Relaxed surfaces of Lu2Sc4SiS5 (Cm)

Miller indices refer to the conventional cell with roughly a = 6.5 Å, b = 11.3 Å, c = 6.5 Å, beta = 109.5°. A slab's termination, or an adsorbate's site, needn't be the most stable one. Unless it was free, the lattice is the bulk crystal's, which may come from another functional.

A (131) slab (8 Lu, 20 S, 16 Sc and 4 Si atoms), relaxed in r2SCAN with the first 24 atoms held:
48
Lattice="8.4231 0 0 -3.3665 10.0948 0 0 0 23.2987" pbc="T T F"
S 1.224 0.408 10.346
Lu 3.776 1.265 10.288
S 6.337 2.086 10.322
Sc 0.386 3.008 10.318
S 2.913 3.804 10.327
Lu 5.49 4.639 10.318
Si -0.401 5.479 10.283
Sc 2.063 6.294 10.325
S 4.604 7.17 10.332
Sc -1.248 7.927 10.313
S 1.256 8.807 10.291
Sc 3.773 9.667 10.352
Si 3.807 9.685 12.947
Sc 1.214 0.405 12.989
S 3.755 1.282 12.996
Sc 6.326 2.038 12.976
S 0.407 2.918 12.955
Sc 2.925 3.778 13.015
S 5.432 4.614 13.01
Lu -0.439 5.471 12.951
S 2.122 6.293 12.986
Sc 4.594 7.214 12.982
S -1.302 8.01 12.991
Lu 1.275 8.845 12.981
Si 3.819 1.277 7.389
S 5.454 4.63 7.544
S 2.09 6.308 7.537
S 0.375 2.966 7.568
S -1.279 7.961 7.557
S 3.772 9.664 7.588
Lu 1.282 0.449 7.782
Sc 6.279 2.087 7.835
Sc 2.932 3.724 7.828
Sc -0.428 5.456 7.797
Lu 4.607 7.145 7.81
Sc 1.227 8.888 7.813
Sc -1.309 7.973 15.439
Sc 3.755 1.332 15.485
Lu 0.436 2.96 15.515
Sc 5.414 4.624 15.484
Sc 2.126 6.252 15.473
Lu 3.765 9.66 15.53
S 1.277 0.378 15.746
S 6.288 2.118 15.741
S -0.47 5.508 15.731
S 4.64 7.134 15.724
S 1.19 8.812 15.782
Si 2.965 3.8 15.886

A (10-1) slab (8 Lu, 20 S, 16 Sc and 4 Si atoms), relaxed in r2SCAN with the first 24 atoms held:
48
Lattice="7.5396 0 0 0 11.2911 0 0 0 23.3584" pbc="T T F"
S 1.931 0 10.346
Sc 3.805 1.863 10.345
S 5.645 3.786 10.324
Sc 7.538 5.646 10.28
S 5.645 7.506 10.324
Sc 3.805 9.428 10.345
Si 5.612 0 10.35
Lu 7.524 1.861 10.353
S 1.908 3.767 10.375
Sc 3.776 5.646 10.418
S 1.908 7.524 10.375
Lu 7.524 9.43 10.353
Sc 5.655 0 12.941
S 0.025 1.878 13.035
S 3.762 1.86 12.984
Sc 1.922 3.782 13.006
Lu 5.641 3.785 13.013
S 0.048 5.646 13.007
Si 3.729 5.646 13.011
Sc 1.922 7.509 13.006
Lu 5.641 7.506 13.013
S 0.025 9.413 13.035
S 3.762 9.431 12.984
Sc 1.893 0 13.078
Si 7.486 5.646 7.419
S 0.023 1.831 7.58
S 3.783 1.866 7.556
S 3.783 9.425 7.556
S 0.023 9.46 7.58
S 3.818 5.646 7.675
Lu 1.873 3.783 7.811
Lu 1.873 7.508 7.811
Sc 1.928 0 7.892
Sc 5.656 0 7.854
Sc 5.685 3.776 7.852
Sc 5.685 7.515 7.852
Sc 0.045 1.861 15.509
Lu 3.748 1.875 15.546
Sc 0.033 5.646 15.465
Sc 3.761 5.646 15.505
Sc 0.045 9.43 15.509
Lu 3.748 9.416 15.546
S 5.697 0 15.678
S 1.864 3.806 15.754
S 5.701 3.782 15.82
S 1.864 7.485 15.754
S 5.701 7.51 15.82
Si 1.843 0 15.949
